Relaxed structures from a DFT study of AsH3 adsorbed on fluorinated β-Ga2O3(010), with 2.9 terminal F and 8.7 bridging F per nm²

They can include metastable forms and reference structures, such as a clean host or a free molecule. Learned potentials proposed many of the starting structures, and made any amorphous part.

A slab (AsF32Ga48H3O56), relaxed in r2SCAN+rVV10 with the first 48 atoms held:
140
Lattice="11.595 0 0 -2.9132 11.8541 0 0 0 27" pbc="T T F"
F 0.421 1.846 5.002
F 6.207 1.847 5.006
F 2.45 10.017 5.001
F 8.243 10.016 5
F 1.438 5.93 5.186
F 7.235 5.929 5.186
F 4.337 5.929 5.371
F 10.134 5.93 5.371
Ga 0.072 5.023 6.224
Ga 5.868 5.022 6.224
Ga 2.802 6.839 6.224
Ga 8.6 6.838 6.224
F 1.545 0.019 6.572
F 7.342 0.02 6.572
Ga 1.179 1.976 6.566
Ga 6.975 1.976 6.567
O 1.456 3.825 6.609
F 4.438 3.794 6.647
O 7.253 3.825 6.608
F 10.237 3.793 6.646
O 1.418 8.035 6.608
O 7.216 8.034 6.609
F -1.565 8.067 6.646
F 4.232 8.066 6.645
Ga 1.692 9.885 6.566
Ga 7.489 9.884 6.566
F 1.327 11.842 6.574
F 7.125 11.844 6.573
O 0.003 5.939 7.832
O 2.871 5.923 7.832
O 5.801 5.938 7.832
O 8.669 5.922 7.832
O 2.711 2.022 7.922
O 8.508 2.022 7.923
Ga 2.882 4.02 7.894
Ga 8.68 4.019 7.893
Ga -0.009 7.841 7.893
Ga 5.79 7.84 7.894
O 0.161 9.838 7.921
O 5.959 9.839 7.92
Ga 4.268 1.071 8.055
Ga 10.066 1.071 8.054
O 0.104 1.823 8.086
O 5.9 1.823 8.087
O 2.77 10.037 8.085
O 8.567 10.038 8.085
Ga -1.396 10.79 8.053
Ga 4.402 10.79 8.053
Ga -0.037 4.849 9.319
Ga 5.764 4.844 9.317
Ga 2.908 7.016 9.319
Ga 8.714 7.011 9.321
O 4.157 3.968 9.373
O 9.955 3.966 9.373
O -1.281 7.902 9.374
O 4.516 7.892 9.376
O 7.331 3.838 9.472
O 1.54 3.851 9.466
O 1.344 8.027 9.474
O 7.135 8.005 9.464
O 4.263 0.08 9.614
O 10.066 0.052 9.581
Ga 7.132 1.847 9.569
Ga 1.347 1.859 9.555
Ga 1.533 10.021 9.572
Ga 7.329 9.996 9.556
O -1.393 11.804 9.58
O 4.413 11.792 9.591
O 0.062 5.893 10.844
Ga 2.981 4.082 10.883
Ga 8.78 4.063 10.89
O 5.86 5.857 10.863
O 2.818 5.999 10.864
O 8.61 5.978 10.853
Ga -0.101 7.809 10.893
Ga 5.696 7.771 10.888
O 2.789 2.084 10.996
O 8.59 2.076 10.98
O 0.091 9.794 10.993
O 5.889 9.765 10.984
Ga 10.158 1.074 11.118
O 5.976 1.93 11.1
O 0.159 1.975 11.062
O 8.513 9.878 11.065
O 2.687 9.953 11.103
Ga -1.487 10.779 11.116
Ga 4.321 10.778 11.143
Ga 4.359 1.071 11.194
O 4.221 4.095 12.37
O 10.019 4.123 12.37
Ga 5.86 4.834 12.388
Ga 0.043 4.897 12.378
Ga 2.817 7.026 12.388
Ga 8.625 6.978 12.39
O -1.341 7.735 12.371
O 4.462 7.742 12.37
Ga 1.417 1.925 12.534
O 7.42 3.896 12.527
O 1.602 3.954 12.485
O 7.065 7.92 12.51
O 1.259 7.96 12.528
Ga 7.243 9.932 12.54
O 1.457 0.016 12.598
Ga 7.255 1.873 12.577
Ga 1.453 9.994 12.617
O 4.405 11.83 12.647
O 7.245 11.838 12.602
O 4.324 0.062 12.767
F 5.744 2.103 13.816
O 8.689 2.093 13.839
F -0.112 2.177 13.798
Ga 3.088 4.008 13.846
F 2.999 9.712 13.775
F 8.781 9.686 13.798
O -0.001 9.753 13.841
O 2.751 2.176 13.868
Ga 8.935 3.943 13.879
F 0.096 5.939 13.886
F 2.787 5.941 13.885
F 5.89 5.909 13.878
F 8.586 5.913 13.881
Ga -0.256 7.907 13.88
Ga 5.558 7.865 13.876
O 5.871 9.704 13.86
Ga 10.099 0.913 14.207
Ga -1.414 10.929 14.194
Ga 4.541 10.903 14.266
Ga 4.141 1.053 14.358
F 0.02 0.009 15.053
F 3.344 11.671 15.35
F -0.205 11.831 15.303
F 6.005 11.82 15.289
F 3.895 4.096 15.418
F 9.587 4.09 15.493
F 4.825 7.732 15.457
F -0.964 7.761 15.47
As 4.676 1.674 16.669
H 5.869 2.541 16.86
H 3.607 2.404 17.405
H 4.956 0.524 17.577

A slab (AsF32Ga48H3O56), relaxed in r2SCAN+rVV10 with the first 48 atoms held:
140
Lattice="11.595 0 0 -2.9132 11.8541 0 0 0 27" pbc="T T F"
F 0.421 1.846 5.002
F 6.207 1.847 5.006
F 2.45 10.017 5.001
F 8.243 10.016 5
F 1.438 5.93 5.186
F 7.235 5.929 5.186
F 4.337 5.929 5.371
F 10.134 5.93 5.371
Ga 0.072 5.023 6.224
Ga 5.868 5.022 6.224
Ga 2.802 6.839 6.224
Ga 8.6 6.838 6.224
F 1.545 0.019 6.572
F 7.342 0.02 6.572
Ga 1.179 1.976 6.566
Ga 6.975 1.976 6.567
O 1.456 3.825 6.609
F 4.438 3.794 6.647
O 7.253 3.825 6.608
F 10.237 3.793 6.646
O 1.418 8.035 6.608
O 7.216 8.034 6.609
F -1.565 8.067 6.646
F 4.232 8.066 6.645
Ga 1.692 9.885 6.566
Ga 7.489 9.884 6.566
F 1.327 11.842 6.574
F 7.125 11.844 6.573
O 0.003 5.939 7.832
O 2.871 5.923 7.832
O 5.801 5.938 7.832
O 8.669 5.922 7.832
O 2.711 2.022 7.922
O 8.508 2.022 7.923
Ga 2.882 4.02 7.894
Ga 8.68 4.019 7.893
Ga -0.009 7.841 7.893
Ga 5.79 7.84 7.894
O 0.161 9.838 7.921
O 5.959 9.839 7.92
Ga 4.268 1.071 8.055
Ga 10.066 1.071 8.054
O 0.104 1.823 8.086
O 5.9 1.823 8.087
O 2.77 10.037 8.085
O 8.567 10.038 8.085
Ga -1.396 10.79 8.053
Ga 4.402 10.79 8.053
Ga -0.032 4.844 9.314
Ga 5.756 4.859 9.339
Ga 2.908 7.011 9.322
Ga 8.707 7.011 9.32
O 4.151 3.979 9.388
O 9.954 3.969 9.374
O -1.288 7.898 9.374
O 4.518 7.884 9.377
O 1.538 3.848 9.468
O 7.334 3.853 9.471
O 1.333 8.014 9.469
O 7.134 8.009 9.472
O 4.267 0.058 9.587
O 10.062 0.061 9.588
Ga 1.345 1.863 9.561
Ga 7.139 1.859 9.557
Ga 1.533 10.001 9.559
Ga 7.333 10.003 9.563
O -1.389 11.803 9.585
O 4.408 11.799 9.587
O 0.051 5.876 10.849
Ga 2.984 4.082 10.926
Ga 8.773 4.082 10.885
O 5.858 5.857 10.898
O 2.801 5.998 10.865
O 8.607 5.994 10.865
Ga -0.117 7.786 10.889
Ga 5.695 7.773 10.894
O 2.797 2.078 10.981
O 8.588 2.087 10.983
O 0.084 9.775 10.986
O 5.89 9.775 10.981
Ga 4.368 1.083 11.126
Ga 10.164 1.086 11.127
O 0.173 1.963 11.081
O 5.971 1.965 11.073
O 2.706 9.894 11.075
O 8.511 9.902 11.08
Ga -1.483 10.788 11.129
Ga 4.314 10.768 11.123
O 4.17 4.133 12.424
O 10.005 4.115 12.368
Ga 0.055 4.838 12.36
Ga 2.831 7.005 12.395
Ga 8.614 6.999 12.399
O -1.341 7.741 12.387
O 4.455 7.775 12.362
Ga 7.255 1.906 12.546
O 1.609 3.905 12.492
O 7.396 3.915 12.548
Ga 5.811 4.843 12.451
O 1.267 7.953 12.535
O 7.071 7.966 12.53
O 1.464 0.026 12.619
O 7.273 0.003 12.613
Ga 1.474 1.931 12.553
Ga 1.431 9.948 12.554
Ga 7.232 9.947 12.556
O 1.42 11.845 12.617
O 7.224 11.849 12.619
F 5.73 2.094 13.778
O 8.683 2.107 13.837
F -0.102 2.156 13.831
F 0.11 5.914 13.849
F 2.99 9.722 13.807
F 8.795 9.73 13.826
O -0.001 9.757 13.842
O 2.891 2.103 13.857
Ga 8.909 3.961 13.871
F 8.613 5.929 13.892
F 2.855 5.988 13.91
F 5.943 5.997 13.878
Ga -0.231 7.902 13.877
Ga 5.523 7.914 13.885
O 5.812 9.759 13.855
Ga 3.115 3.971 14.032
Ga 4.28 0.918 14.217
Ga 10.064 0.912 14.218
Ga -1.37 10.966 14.221
Ga 4.42 10.951 14.224
F 0.007 0.02 15.09
F 2.888 11.848 15.09
F 4.457 4.019 15.214
F 2.906 0.003 15.276
F 8.701 0.01 15.269
F 9.611 4.091 15.478
F -0.756 7.69 15.529
F 4.759 7.79 15.455
H 0.016 4.172 16.021
As 1.512 4.247 16.023
H 1.716 5.535 16.754
H 1.837 3.283 17.122
